Relaxed structures from a DFT study of these cases:
- HfCl4 adsorbed on a full inhibitor layer of acetylacetone (enol) (bound by Hacac + OH* → C5H7O2* + H2O; 2.8 per nm²) on wurtzite CoO(0001) with 5.7 bridging OH per nm² (a model of cobalt's native oxide)
- the reaction HfCl4 → HfCl3* + Cl* at a full inhibitor layer of acetylacetone (enol) (bound by Hacac + OH* → C5H7O2* + H2O; 2.8 per nm²) on wurtzite CoO(0001) with 5.7 bridging OH per nm² (a model of cobalt's native oxide)
- the reaction [C5H7O2]* + HfCl4 → Cl* + [C5H7O2]HfCl3* at a full inhibitor layer of acetylacetone (enol) (bound by Hacac + OH* → C5H7O2* + H2O; 2.8 per nm²) on wurtzite CoO(0001) with 5.7 bridging OH per nm² (a model of cobalt's native oxide)
- the reaction O-H* + HfCl4 → O-HfCl3* + HCl at a full inhibitor layer of acetylacetone (enol) (bound by Hacac + OH* → C5H7O2* + H2O; 2.8 per nm²) on wurtzite CoO(0001) with 5.7 bridging OH per nm² (a model of cobalt's native oxide)
- HfCl4 adsorbed on a full inhibitor layer of acetylacetone (enol) (bound by Hacac + OH* → C5H7O2* + H2O; 2.8 per nm²), less one molecule per cell, on wurtzite CoO(0001) with 5.7 bridging OH per nm² (a model of cobalt's native oxide)
- the reaction HfCl4 → HfCl3* + Cl* at a full inhibitor layer of acetylacetone (enol) (bound by Hacac + OH* → C5H7O2* + H2O; 2.8 per nm²), less one molecule per cell, on wurtzite CoO(0001) with 5.7 bridging OH per nm² (a model of cobalt's native oxide)
- the reaction O-H* + HfCl4 → O-HfCl3* + HCl at a full inhibitor layer of acetylacetone (enol) (bound by Hacac + OH* → C5H7O2* + H2O; 2.8 per nm²), less one molecule per cell, on wurtzite CoO(0001) with 5.7 bridging OH per nm² (a model of cobalt's native oxide)
- the reaction [C5H7O2]* + HfCl4 → Cl* + [C5H7O2]HfCl3* at a full inhibitor layer of acetylacetone (enol) (bound by Hacac + OH* → C5H7O2* + H2O; 2.8 per nm²), less one molecule per cell, on wurtzite CoO(0001) with 5.7 bridging OH per nm² (a model of cobalt's native oxide)

They can include metastable forms and reference structures, such as a clean host or a free molecule. Learned potentials proposed many of the starting structures, and made any amorphous part.

A slab (C20Cl4Co48H40HfO60), relaxed in r2SCAN+rVV10 with the first 40 atoms held:
173
Lattice="12.7368 0 0 -6.3684 11.0304 0 0 0 27.5" pbc="T T F"
H 1.754 0.906 6
H 8.122 0.905 6.001
H 0.161 3.662 6
H 6.529 3.664 6.001
H -1.429 6.42 6.001
H 4.937 6.42 6
H -3.023 9.176 6.001
H 3.343 9.177 6.001
O 1.616 0.841 6.953
O 7.983 0.842 6.953
O 4.662 0.851 7.036
O 11.029 0.853 7.035
O 0.023 3.599 6.952
O 3.07 3.609 7.035
O 6.391 3.6 6.953
O 9.437 3.61 7.036
O -1.568 6.356 6.953
O 1.477 6.366 7.035
O 4.799 6.357 6.953
O 7.845 6.368 7.035
O -3.161 9.113 6.953
O -0.115 9.124 7.035
O 3.206 9.114 6.953
O 6.253 9.125 7.036
Co -0.131 1.685 7.573
Co 6.237 1.686 7.574
Co -1.722 4.443 7.574
Co 4.645 4.444 7.574
Co -3.314 7.199 7.574
Co 3.053 7.201 7.574
Co -4.906 9.958 7.574
Co 1.461 9.959 7.574
Co 3.227 1.888 7.74
Co 9.595 1.89 7.74
Co 1.635 4.645 7.739
Co 8.002 4.647 7.74
Co 0.044 7.403 7.741
Co 6.411 7.405 7.739
Co -1.549 10.16 7.74
Co 4.818 10.162 7.739
O -0.007 1.893 9.503
O 4.736 4.523 9.534
O -1.69 4.668 9.513
O -3.258 7.362 9.547
O 3.184 7.363 9.518
O -4.817 10.109 9.529
O 1.556 10.149 9.521
O 6.32 1.809 9.555
O 3.179 1.753 9.689
O 9.465 1.874 9.688
O 1.647 4.568 9.671
O 7.83 4.615 9.685
O 0.045 7.328 9.694
O 6.302 7.375 9.667
O -1.613 10.055 9.694
O 4.726 10.162 9.681
Co -0.065 3.752 10.084
Co 1.518 0.901 10.227
Co 11.128 1.018 10.231
Co 4.723 6.36 10.188
Co -1.646 6.494 10.202
Co 3.102 9.191 10.204
Co 7.875 0.906 10.317
Co 3.203 3.599 10.346
Co 6.274 3.609 10.326
Co 9.468 3.748 10.262
Co 1.661 6.411 10.318
Co 7.888 6.469 10.328
Co -3.267 9.187 10.268
Co 0.034 9.2 10.305
Co 6.335 9.226 10.288
Co 4.791 0.872 10.365
O -0.109 3.925 11.988
O 4.849 6.19 12.096
O 3.157 9.131 12.135
O 1.429 0.88 12.173
O 11.18 1.174 12.182
O 9.412 3.832 12.22
O -1.534 6.626 12.162
O -3.241 9.217 12.224
O 6.292 9.266 12.231
O 4.809 0.812 12.336
O 7.961 0.836 12.262
O 3.179 3.464 12.299
O 6.329 3.495 12.281
O 1.805 6.34 12.28
O 7.819 6.526 12.286
O 0.134 9.192 12.261
Co 4.694 10.279 12.59
Co 0.036 2.13 12.728
Co -1.704 4.755 12.682
Co 0.196 7.333 12.738
Co 9.486 1.951 12.806
Co 3.419 7.324 12.821
Co -3.236 7.367 12.775
Co -1.541 9.97 12.844
Co 3.125 1.61 12.883
Co 1.602 4.486 12.909
Co 7.779 4.659 12.927
Co 6.178 7.396 12.945
Co 4.76 4.451 13.003
Co -4.849 10.137 13.001
Co 6.422 1.734 13.146
Co 1.71 10.096 13.125
O 3.511 10.894 14.109
O 0.761 3.247 14.235
O 4.711 7.882 14.241
O 8.328 2.478 14.376
O 6.475 5.084 14.435
O 2.568 0.497 14.482
O 3.618 4.82 14.605
O -1.431 4.913 14.636
O -5.028 8.952 14.636
O -3.312 6.615 14.661
H -0.651 4.35 14.826
H 1.358 2.883 14.891
O 5.685 1.554 14.971
Cl 0.765 6.972 14.987
H -3.997 7.21 15.004
H 4.675 7.329 15.028
Cl -1.706 9.115 15.021
O 1.183 9.936 15.026
H 5.971 10.451 15.002
H 11.881 1.106 15.151
C 3.929 10.722 15.32
H 10.6 2.714 15.448
C 11.704 0.109 15.56
C 8.513 2.27 15.631
C 2.316 0.488 15.738
C 6.384 5.026 15.713
C 3.879 4.961 15.846
Hf -1.568 6.625 15.752
H 8.483 4.783 15.894
C -5.07 9.256 15.88
H 3.096 2.466 16.016
C 6.201 1.489 16.131
C 1.79 9.853 16.126
C 9.853 2.574 16.224
H 1.803 4.714 16.344
H 6.629 7.436 16.291
C 3.148 10.189 16.318
C 5.166 5.023 16.396
C -4.516 10.409 16.44
C 2.389 1.784 16.49
C 7.515 1.819 16.48
H 1.391 2.24 16.525
C 7.635 5.019 16.527
H 11.988 0.092 16.609
H 9.813 3.504 16.794
C 2.724 5.07 16.794
C 6.806 8.4 16.757
H 5.826 8.881 16.847
H 4.606 0.292 16.92
H 10.161 1.798 16.922
H 7.822 6.002 16.964
H 2.566 6.12 17.055
H -0.047 9.421 17.152
C 5.316 1.045 17.26
C 1.025 9.369 17.327
H 3.564 10.101 17.314
H 7.559 4.315 17.352
H 2.668 1.626 17.528
H 7.789 1.69 17.519
H 5.227 5.053 17.477
Cl -0.638 5.152 17.472
H 1.288 8.324 17.52
H -4.658 10.536 17.505
H 4.766 1.916 17.626
H 2.92 4.535 17.724
Cl -2.791 7.524 17.652
H 7.228 8.276 17.753
H 5.898 0.653 18.091
H 1.294 9.937 18.218

A slab (C20Cl4Co48H40HfO60), relaxed in r2SCAN+rVV10 with the first 40 atoms held:
173
Lattice="12.7368 0 0 -6.3684 11.0304 0 0 0 27.5" pbc="T T F"
H 1.754 0.906 6
H 8.122 0.905 6.001
H 0.161 3.662 6
H 6.529 3.664 6.001
H -1.429 6.42 6.001
H 4.937 6.42 6
H -3.023 9.176 6.001
H 3.343 9.177 6.001
O 1.616 0.841 6.953
O 7.983 0.842 6.953
O 4.662 0.851 7.036
O 11.029 0.853 7.035
O 0.023 3.599 6.952
O 3.07 3.609 7.035
O 6.391 3.6 6.953
O 9.437 3.61 7.036
O -1.568 6.356 6.953
O 1.477 6.366 7.035
O 4.799 6.357 6.953
O 7.845 6.368 7.035
O -3.161 9.113 6.953
O -0.115 9.124 7.035
O 3.206 9.114 6.953
O 6.253 9.125 7.036
Co -0.131 1.685 7.573
Co 6.237 1.686 7.574
Co -1.722 4.443 7.574
Co 4.645 4.444 7.574
Co -3.314 7.199 7.574
Co 3.053 7.201 7.574
Co -4.906 9.958 7.574
Co 1.461 9.959 7.574
Co 3.227 1.888 7.74
Co 9.595 1.89 7.74
Co 1.635 4.645 7.739
Co 8.002 4.647 7.74
Co 0.044 7.403 7.741
Co 6.411 7.405 7.739
Co -1.549 10.16 7.74
Co 4.818 10.162 7.739
O -0.053 1.823 9.523
O 4.742 4.542 9.53
O -1.661 4.607 9.52
O 3.11 7.31 9.521
O -3.24 7.391 9.546
O 1.547 10.139 9.501
O 6.317 1.887 9.556
O -4.815 10.144 9.55
O 3.146 1.79 9.688
O 9.539 1.821 9.676
O 1.593 4.548 9.682
O 7.899 4.61 9.702
O -0.002 7.291 9.684
O 6.32 7.372 9.675
O 4.752 10.066 9.669
O -1.591 10.157 9.687
Co 3.103 9.157 10.14
Co 7.89 0.928 10.203
Co -0.068 3.661 10.172
Co -1.667 6.428 10.201
Co 4.706 6.38 10.155
Co -3.224 9.234 10.212
Co 0.005 9.174 10.218
Co 1.504 0.943 10.297
Co 11.137 0.889 10.297
Co 6.292 3.686 10.349
Co 9.515 3.676 10.292
Co 7.917 6.472 10.309
Co 6.369 9.214 10.338
Co 4.768 0.975 10.382
Co 3.191 3.633 10.351
Co 1.591 6.374 10.368
O 7.909 0.836 12.125
O -0.128 3.642 12.084
O 4.714 6.297 12.062
O 3.041 9.092 12.054
O 11.105 0.752 12.233
O 9.445 3.614 12.235
O -1.683 6.433 12.165
O -0.014 9.053 12.157
O -3.095 9.326 12.178
O 1.47 1.033 12.257
O 3.207 3.554 12.28
O 6.319 3.736 12.341
O 1.572 6.284 12.342
O 7.848 6.535 12.284
O 6.386 9.229 12.304
O 4.78 1.012 12.363
Co -1.69 4.559 12.735
Co -3.245 7.457 12.694
Co -4.754 10.196 12.713
Co -0.027 7.244 12.816
Co 3.19 7.295 12.76
Co -1.45 10.171 12.822
Co 6.452 1.882 12.894
Co 7.938 4.67 12.878
Co 6.159 7.338 12.901
Co 1.538 10.024 12.858
Co 4.615 9.983 12.949
Co 9.487 1.7 12.952
Co -0.211 1.858 13.011
Co 1.529 4.363 12.982
Co 3.091 1.792 13.14
Co 4.662 4.6 13.071
O 4.605 8.195 13.994
O 7.955 2.189 14.344
O 0.837 3.047 14.33
O 0.003 10.593 14.277
O 3.081 5.134 14.357
O 2.863 10.424 14.391
O -3.899 10.849 14.413
O 10.804 2.01 14.473
O 5.818 5.658 14.483
O -1.097 4.84 14.616
O -2.741 7.767 14.58
H -0.399 4.145 14.745
H 4.483 8.105 14.943
H -2.889 8.667 14.894
O 3.737 2.234 15.043
H 1.333 2.688 15.072
Cl 8.745 5.112 15.092
Cl 0.198 7.505 15.173
H 6.726 9.602 15.225
C 8.089 2.293 15.613
C 3.123 5.377 15.61
C 2.616 10.28 15.639
C 0.13 10.492 15.553
C -4.426 10.994 15.577
C 10.573 2.056 15.733
C 5.513 6.056 15.66
H 1.022 5.169 15.831
Hf -1.925 6.28 15.77
H 7.316 7.189 15.849
H -1.942 10.837 15.775
H 5.989 2.124 15.879
C -5.345 9.916 16.037
H 4.708 10.211 16.064
H -0.334 1.129 16.244
C 3.288 1.95 16.194
C 4.255 5.896 16.245
C 1.349 10.366 16.212
C 9.307 2.205 16.293
H -4.726 9.058 16.318
C 2.293 0.985 16.45
C 6.847 2.562 16.386
H 6.688 3.646 16.402
C 1.915 5.096 16.433
C -1.114 10.453 16.361
C 6.549 6.759 16.484
C 3.767 9.95 16.541
C -0.984 1.908 16.636
H -0.412 2.837 16.646
H 3.761 8.872 16.749
H -1.34 9.424 16.65
H 1.96 4.079 16.826
H 6.816 10.199 16.917
H 6.092 7.53 17.106
H 4.353 3.566 17.15
H 7.058 6.061 17.153
H 1.833 5.769 17.285
H 4.157 6.168 17.289
H 1.298 10.247 17.287
H -1.011 11.015 17.289
H 6.916 2.212 17.414
H 9.259 2.274 17.371
C 3.87 2.628 17.407
H 1.895 0.936 17.454
Cl -2.969 7.686 17.536
H 3.681 10.461 17.5
H 11.464 1.686 17.662
Cl -1.121 5.094 17.717
H 4.612 1.964 17.855
H 3.103 2.792 18.163

A slab (C20Co48H40O60), relaxed in r2SCAN+rVV10 with the first 40 atoms held:
168
Lattice="12.7368 0 0 -6.3684 11.0304 0 0 0 25" pbc="T T F"
H 1.754 0.906 6.001
H 8.122 0.905 6.001
H 0.161 3.662 6
H 6.529 3.664 6.001
H -1.429 6.42 6.001
H 4.937 6.42 6.001
H -3.023 9.176 6.001
H 3.343 9.177 6.001
O 1.616 0.841 6.953
O 7.983 0.842 6.953
O 4.662 0.851 7.036
O 11.029 0.853 7.035
O 0.023 3.599 6.952
O 3.07 3.609 7.035
O 6.391 3.6 6.953
O 9.437 3.61 7.036
O -1.568 6.356 6.953
O 1.477 6.366 7.035
O 4.799 6.357 6.953
O 7.845 6.368 7.035
O -3.161 9.113 6.953
O -0.115 9.124 7.035
O 3.206 9.114 6.953
O 6.253 9.125 7.036
Co -0.131 1.685 7.573
Co 6.237 1.686 7.574
Co -1.722 4.443 7.574
Co 4.645 4.444 7.574
Co -3.314 7.199 7.574
Co 3.053 7.201 7.574
Co -4.906 9.958 7.574
Co 1.461 9.959 7.574
Co 3.227 1.888 7.74
Co 9.595 1.89 7.74
Co 1.635 4.645 7.739
Co 8.002 4.647 7.74
Co 0.044 7.403 7.741
Co 6.411 7.405 7.739
Co -1.549 10.16 7.74
Co 4.818 10.162 7.739
O -0.042 1.86 9.526
O -1.683 4.599 9.509
O 4.737 4.562 9.514
O -3.271 7.398 9.508
O 3.145 7.354 9.53
O 1.533 10.107 9.52
O -4.822 10.198 9.512
O 6.322 1.798 9.556
O 3.252 1.777 9.706
O 9.55 1.872 9.702
O 1.613 4.553 9.691
O 7.903 4.624 9.703
O 0.028 7.279 9.679
O 6.336 7.4 9.684
O -1.555 10.108 9.685
O 4.708 10.162 9.684
Co -1.68 6.445 10.108
Co -3.234 9.245 10.129
Co 7.932 0.902 10.206
Co 1.55 0.995 10.233
Co 6.294 3.635 10.219
Co -0.082 3.705 10.172
Co 4.723 6.393 10.15
Co 3.102 9.19 10.204
Co 6.344 9.281 10.247
Co 3.211 3.625 10.35
Co 7.932 6.485 10.332
Co 0.01 9.14 10.309
Co 11.152 0.974 10.383
Co 9.515 3.718 10.373
Co 1.63 6.392 10.36
Co 4.814 0.872 10.476
O -1.784 6.478 12.017
O -3.232 9.306 12.045
O 8.057 0.801 12.137
O -0.177 3.781 12.082
O 4.816 6.268 12.071
O 3.108 9.13 12.139
O 1.542 1.096 12.186
O 6.298 3.542 12.173
O 0.016 8.963 12.247
O 6.34 9.349 12.211
O 11.199 0.958 12.35
O 3.246 3.546 12.293
O 9.431 3.788 12.331
O 1.702 6.325 12.35
O 7.88 6.57 12.325
O 4.868 0.737 12.485
Co -4.779 10.254 12.632
Co 6.197 7.467 12.716
Co 6.491 1.731 12.831
Co 1.566 4.419 12.848
Co 7.795 4.668 12.799
Co -0.056 7.09 12.78
Co 3.317 7.323 12.773
Co -3.223 7.511 12.78
Co -1.678 4.738 12.894
Co 1.539 10.017 12.898
Co 9.518 1.831 13.006
Co -0.013 2.036 12.964
Co 4.794 4.511 13.002
Co 4.663 10.125 12.955
Co 3.207 1.723 13.087
Co -1.578 9.837 13.09
O 4.757 8.198 14.008
O 7.867 2.245 14.31
O 0.978 3.199 14.299
O 6.467 5.071 14.324
O -0.651 5.837 14.253
O -2.223 8.323 14.284
O 3.165 10.712 14.336
O -3.821 10.889 14.28
O 10.673 2.668 14.492
O 3.67 5.226 14.534
O 0.355 10.249 14.539
H 0.001 5.312 14.733
H -1.619 7.673 14.673
H 1.726 2.882 14.815
H 4.858 7.924 14.925
O 3.621 2.285 15.021
H 8.402 6.476 15.34
H 7.081 9.341 15.28
C 6.447 5.655 15.463
C -4.071 10.744 15.523
C 7.935 2.359 15.582
C 3.95 5.765 15.641
C 3.12 10.486 15.594
C 10.392 2.827 15.72
H -4.091 8.665 15.723
H 11.485 0.184 15.826
C 0.654 10.055 15.762
H 6.02 1.49 15.871
C -4.78 9.491 15.922
H 2.454 7.224 16.03
C 5.26 5.98 16.133
C 7.777 5.959 16.076
C 3.295 1.88 16.179
H 6.102 3.203 16.19
H -1.307 9.3 16.157
C 6.643 2.262 16.323
C 9.116 2.628 16.278
H -0.291 2.851 16.302
H 8.287 5.019 16.308
H 1.947 5.567 16.342
C 1.953 10.15 16.289
C 2.781 6.263 16.446
H 4.867 9.57 16.418
C 4.416 10.565 16.354
C 2.677 0.655 16.477
H -1.138 4.373 16.508
C -1.236 3.288 16.623
C -0.478 9.749 16.704
H 7.698 6.562 16.979
H -5.082 9.488 16.969
H 4.238 3.595 17.081
H 5.354 6.439 17.109
H -0.844 10.679 17.149
C 3.504 2.833 17.331
H 6.78 2.077 17.387
H 9.032 2.723 17.353
H 2.056 9.98 17.354
H 4.263 10.931 17.369
H 2.436 0.453 17.513
H 2.554 3.336 17.541
H 3.023 6.41 17.499
H -0.154 9.098 17.517
H -1.443 3.069 17.671
H 3.801 2.307 18.24

A slab (C20Cl4Co48H40HfO60), relaxed in r2SCAN+rVV10 with the first 40 atoms held:
173
Lattice="12.7368 0 0 -6.3684 11.0304 0 0 0 27.5" pbc="T T F"
H 1.754 0.906 6
H 8.122 0.905 6.001
H 0.161 3.662 6
H 6.529 3.664 6.001
H -1.429 6.42 6.001
H 4.937 6.42 6
H -3.023 9.176 6.001
H 3.343 9.177 6.001
O 1.616 0.841 6.953
O 7.983 0.842 6.953
O 4.662 0.851 7.036
O 11.029 0.853 7.035
O 0.023 3.599 6.952
O 3.07 3.609 7.035
O 6.391 3.6 6.953
O 9.437 3.61 7.036
O -1.568 6.356 6.953
O 1.477 6.366 7.035
O 4.799 6.357 6.953
O 7.845 6.368 7.035
O -3.161 9.113 6.953
O -0.115 9.124 7.035
O 3.206 9.114 6.953
O 6.253 9.125 7.036
Co -0.131 1.685 7.573
Co 6.237 1.686 7.574
Co -1.722 4.443 7.574
Co 4.645 4.444 7.574
Co -3.314 7.199 7.574
Co 3.053 7.201 7.574
Co -4.906 9.958 7.574
Co 1.461 9.959 7.574
Co 3.227 1.888 7.74
Co 9.595 1.89 7.74
Co 1.635 4.645 7.739
Co 8.002 4.647 7.74
Co 0.044 7.403 7.741
Co 6.411 7.405 7.739
Co -1.549 10.16 7.74
Co 4.818 10.162 7.739
O -0.094 1.829 9.543
O -1.7 4.57 9.545
O 4.693 4.566 9.521
O 3.153 7.343 9.511
O -3.202 7.378 9.533
O 1.539 10.124 9.517
O -4.755 10.167 9.503
O 6.324 1.832 9.558
O 3.213 1.848 9.688
O 9.507 1.819 9.697
O 1.563 4.557 9.689
O 7.903 4.592 9.694
O 0.006 7.308 9.688
O 6.377 7.356 9.666
O 4.743 10.109 9.672
O -1.567 10.157 9.687
Co 4.736 6.405 10.143
Co 1.554 0.975 10.157
Co -0.09 3.674 10.195
Co 6.263 3.668 10.231
Co -1.643 6.41 10.195
Co -3.188 9.223 10.19
Co 3.104 9.175 10.172
Co 6.399 9.237 10.199
Co 7.888 0.891 10.282
Co 1.625 6.407 10.331
Co 7.974 6.449 10.311
Co 0.005 9.181 10.295
Co 4.777 0.948 10.434
Co 11.09 0.911 10.366
Co 3.162 3.671 10.404
Co 9.476 3.651 10.368
O 4.868 6.349 12.046
O 1.554 1.032 12.096
O -0.081 3.691 12.149
O 3.077 9.114 12.086
O -3.128 9.258 12.129
O 6.447 9.282 12.134
O 7.892 0.788 12.22
O 6.232 3.669 12.189
O -1.577 6.36 12.158
O -0.061 9.068 12.232
O 11.001 0.812 12.344
O 9.366 3.597 12.339
O 1.738 6.381 12.286
O 8.006 6.488 12.276
O 4.687 0.928 12.413
O 3.148 3.636 12.354
Co -0.092 1.824 12.661
Co -1.708 4.525 12.723
Co -4.722 10.211 12.68
Co 6.348 1.838 12.784
Co 0.066 7.219 12.8
Co 3.346 7.335 12.847
Co -3.103 7.418 12.766
Co 6.342 7.41 12.76
Co 4.699 9.957 12.828
Co 7.801 4.624 12.921
Co 1.51 9.976 12.946
Co 1.559 4.55 13.009
Co 4.727 4.64 12.978
Co -1.573 10.075 13.017
Co 9.404 1.72 13.148
Co 3.037 1.818 13.164
O 4.891 8.241 13.96
O 7.647 2.41 14.263
O 6.539 5.41 14.349
O -4.079 10.967 14.364
O 3.705 5.493 14.497
O -0.16 10.496 14.473
O -0.014 2.01 14.643
O 2.628 9.937 14.57
O 0.826 4.522 14.771
O 0.377 7.209 14.766
H 0.289 2.932 14.87
Cl -2.572 8.076 14.861
H 4.905 8.167 14.918
O 10.189 1.575 15.033
H -0.943 1.887 14.953
O 3.219 2.414 15.046
Cl -2.285 4.683 15.029
H 0.097 8.034 15.185
H 6.331 9.952 15.205
H 5.559 3.429 15.371
C 7.451 2.457 15.535
C -4.588 10.96 15.545
C 6.465 5.786 15.577
H -5.064 8.89 15.636
C 3.964 5.876 15.683
C -0.061 10.348 15.746
H 8.453 6.52 15.813
C 2.382 9.856 15.817
H 5.499 1.767 15.859
Hf -0.212 5.586 15.919
C -5.535 9.851 15.863
C 6.062 2.69 15.991
H -2.106 10.885 15.987
H 2.171 6.936 16.101
C 9.738 1.809 16.203
C 2.852 2.041 16.203
C 5.25 6.044 16.217
C 7.72 5.926 16.363
C 1.131 10.033 16.403
H 4.401 10.152 16.423
C 2.089 0.895 16.484
C 8.443 2.254 16.478
H 8.168 4.939 16.507
H 3.849 8.486 16.528
C 2.802 6.181 16.577
C -1.287 10.498 16.581
H 2.227 5.259 16.704
C 3.555 9.524 16.695
H 6.872 9.87 16.901
H 6.019 2.979 17.038
H -1.572 9.523 16.985
H 11.625 1.238 17.077
H 3.869 3.718 17.083
H 5.307 6.346 17.255
H 7.541 6.377 17.337
H 5.276 0.12 17.436
C 10.637 1.58 17.378
C 3.273 2.865 17.387
H 1.727 0.77 17.496
H 8.169 2.356 17.519
H 1.064 9.907 17.475
H 3.097 6.53 17.564
Cl -0.37 7.287 17.72
Cl 0.035 4.03 17.773
H 3.328 9.634 17.753
H 10.753 2.512 17.93
H 2.391 3.206 17.93
H 10.183 0.857 18.058
H 3.855 2.244 18.073

A slab (C20Cl3Co48H39HfO60), relaxed in r2SCAN+rVV10 with the first 40 atoms held:
171
Lattice="12.7368 0 0 -6.3684 11.0304 0 0 0 27.5" pbc="T T F"
H 1.754 0.906 6
H 8.122 0.905 6.001
H 0.161 3.662 6
H 6.529 3.664 6.001
H -1.429 6.42 6.001
H 4.937 6.42 6
H -3.023 9.176 6.001
H 3.343 9.177 6.001
O 1.616 0.841 6.953
O 7.983 0.842 6.953
O 4.662 0.851 7.036
O 11.029 0.853 7.035
O 0.023 3.599 6.952
O 3.07 3.609 7.035
O 6.391 3.6 6.953
O 9.437 3.61 7.036
O -1.568 6.356 6.953
O 1.477 6.366 7.035
O 4.799 6.357 6.953
O 7.845 6.368 7.035
O -3.161 9.113 6.953
O -0.115 9.124 7.035
O 3.206 9.114 6.953
O 6.253 9.125 7.036
Co -0.131 1.685 7.573
Co 6.237 1.686 7.574
Co -1.722 4.443 7.574
Co 4.645 4.444 7.574
Co -3.314 7.199 7.574
Co 3.053 7.201 7.574
Co -4.906 9.958 7.574
Co 1.461 9.959 7.574
Co 3.227 1.888 7.74
Co 9.595 1.89 7.74
Co 1.635 4.645 7.739
Co 8.002 4.647 7.74
Co 0.044 7.403 7.741
Co 6.411 7.405 7.739
Co -1.549 10.16 7.74
Co 4.818 10.162 7.739
O -0.076 1.806 9.533
O 6.326 1.845 9.53
O 4.718 4.528 9.531
O -1.684 4.658 9.5
O 3.16 7.33 9.522
O -3.221 7.433 9.545
O -4.783 10.097 9.541
O 1.568 10.145 9.51
O 3.154 1.784 9.693
O 9.534 1.83 9.707
O 1.595 4.535 9.674
O 7.843 4.643 9.684
O 0.048 7.295 9.681
O 6.333 7.375 9.671
O -1.614 10.119 9.695
O 4.734 10.129 9.68
Co -0.1 3.675 10.079
Co 1.51 0.891 10.226
Co 9.476 3.725 10.209
Co 4.739 6.368 10.159
Co -1.656 6.483 10.186
Co 0.014 9.184 10.209
Co 3.119 9.173 10.179
Co 7.873 0.923 10.258
Co 6.273 3.633 10.31
Co 1.643 6.371 10.329
Co 7.953 6.508 10.313
Co 6.354 9.236 10.304
Co 4.792 0.942 10.37
Co 11.123 0.913 10.402
Co 3.182 3.625 10.363
Co -3.229 9.23 10.355
O -0.209 3.728 11.986
O 4.858 6.239 12.071
O -1.575 6.513 12.127
O 0.033 9.065 12.149
O 3.092 9.065 12.097
O 1.429 0.896 12.176
O 7.847 0.856 12.191
O 9.388 3.756 12.164
O 6.32 9.292 12.232
O 4.832 0.992 12.328
O 6.316 3.549 12.252
O 3.158 3.565 12.329
O 1.724 6.24 12.31
O 7.994 6.62 12.279
O -3.131 9.352 12.335
O 11.085 0.86 12.412
Co 9.445 1.865 12.688
Co -1.741 4.677 12.689
Co 7.802 4.718 12.73
Co 0.114 7.241 12.719
Co 3.114 1.702 12.844
Co -0.071 1.951 12.808
Co 3.337 7.25 12.757
Co 6.274 7.399 12.837
Co -1.435 10.154 12.836
Co 1.468 4.377 12.885
Co -3.106 7.484 12.942
Co 1.58 10.038 12.881
Co 4.768 4.523 13.03
Co 4.632 9.978 13.024
Co -4.834 10.163 13.025
Co 6.446 1.848 13.273
O 4.708 8.087 14.022
O 0.63 3.17 14.236
O 6.507 5.277 14.189
O 8.455 2.298 14.326
O 0.019 10.557 14.275
O 2.661 0.608 14.456
O 2.867 10.311 14.455
O -1.554 4.722 14.659
O 3.751 5.002 14.689
O -2.444 7.333 14.71
O -5.154 9.175 14.728
H -0.848 4.058 14.831
H 1.094 2.924 15.038
Cl 0.745 7.237 15.049
H 4.768 7.928 14.968
H 10.759 1.667 15.169
O 5.809 2.304 15.172
C 6.581 5.489 15.455
C 0.092 10.363 15.548
C 2.205 0.796 15.637
C 8.742 2.275 15.572
H 8.605 4.911 15.611
H 3.124 2.737 15.718
H 8.327 6.647 15.673
C 2.583 10.141 15.692
H -1.833 9.505 15.8
C 4.119 5.357 15.853
Hf -1.367 6.354 15.875
C -5.249 9.6 15.922
C 10.16 2.067 15.991
C 7.943 5.681 16.017
H 4.636 0.194 16.115
C 1.296 10.209 16.236
H 4.662 10.169 16.212
C 2.524 2.078 16.346
C 6.387 2.473 16.296
H 10.602 3.014 16.312
C 5.449 5.594 16.255
C -1.21 10.279 16.265
C -4.893 10.885 16.352
C 7.764 2.459 16.539
H 6.315 7.914 16.545
H 2.143 4.994 16.616
C 3.72 9.785 16.605
H 1.62 2.585 16.702
H 3.796 8.694 16.671
H 10.217 1.4 16.85
C 3.051 5.524 16.89
H 2.783 6.582 16.974
C 6.981 8.659 16.972
H 7.966 5.652 17.104
H 3.082 1.843 17.251
H 4.654 3.215 17.328
H 5.608 5.795 17.306
H 1.217 10.043 17.303
H -1.106 10.061 17.325
H 1.24 0.11 17.377
Cl -0.298 4.565 17.354
H 7.841 8.14 17.408
C 5.533 2.615 17.531
H 8.091 2.515 17.569
H 3.56 10.152 17.619
H 6.479 9.195 17.777
H 5.206 1.625 17.862
H 3.391 5.203 17.876
Cl -2.289 7.281 17.911
H 6.097 3.069 18.344
